Crystal record: Hf4N4AtBr3 (Fmm2)

This crystal was derived from HfNAt (Pmmn; itself a constructed crystal) by replacing 75% of the At by Br in an ordered pattern.

The geometry is from r2SCAN+D3(BJ) (our DFT code, 620 eV cutoff) under symmetry constraints. Values from the hybrid HSE06+D3(BJ) (our DFT code) and rVV10 (our DFT code) follow a separate relaxation.

Computing times, on virtual CPUs of a shared AMD EPYC server
Method | k-points | One run
r2SCAN+D3(BJ) (our DFT code) | 5×5×5 | 3.8 min on 1 CPU
rVV10 (our DFT code) | 5×5×5 | 1.9 min on 2 CPUs
LAK (VASP) | 5×5×5 | not given
DD-PBE0 (VASP) | 3×3×3 | not given
HSE06+D3(BJ) (our DFT code) | 3×3×3 | 2 min on 4 CPUs
One run is the wall time to compute the 12-atom cell from scratch, at fixed geometry with those k-points, plus any analysis of its bands, orbitals and charges, which differs between methods. One run of DD-PBE0 (VASP) leaves out the run for its permittivity. Semilocal runs correct the energies, forces and stresses of HSE06+D3(BJ) (our DFT code) for a coarse k-mesh, and a single run's time leaves them out.

The formation energy's elemental references include the Br2 molecule. Spin-orbit coupling splits the 6p bands of At by 2 eV or more, so the gaps, masses and densities of states of a method without it are rough. HSE06+D3(BJ) (our DFT code): In tests on layered crystals, this functional made a layer's own lattice about 1% too small, and put the layers about 3% too close. The HSE06+D3(BJ) k-mesh is coarse, which can put its gap about 0.05 eV off.

The crystal is orthorhombic (Fmm2). Its primitive cell in POSCAR format:
Hf4N4AtBr3
1.0
-3.602 4.0963 0
-3.602 -4.0963 0
3.602 0 9.094
N Hf Br At
4 4 3 1
Direct
0.2643 0.7643 0.0286
0.7643 0.2643 0.0286
0.2335 0.2335 0.9671
0.7316 0.7316 0.9633
0.044 0.044 0.0912
0.5471 0.5471 0.0912
0.451 0.9522 0.9032
0.9522 0.451 0.9032
0.5877 0.0877 0.6754
0.0877 0.5877 0.6754
0.9086 0.9086 0.3173
0.4278 0.4278 0.3556

Property | r2SCAN+D3(BJ) | HSE06+D3(BJ) | rVV10
Band gap (eV) | 2.47 | 3.09 | 2.06
Formation energy (eV/atom) | −1.928 | −1.841 | −1.717
Volume per atom (Å³) | 22.36 | 21.56 | 22.74
Bulk modulus (GPa) | n/a | 48 | 44
Harmonic-mean electron mass (m_e) | 0.475 | 0.466 | 0.480

In r2SCAN+D3(BJ) the gap is direct in this ordered cell; the valence edge is mainly N p; the conduction edge is mainly Hf d.

At 0 K, r2SCAN+D3(BJ) finds no imaginary vibration at the zone centre.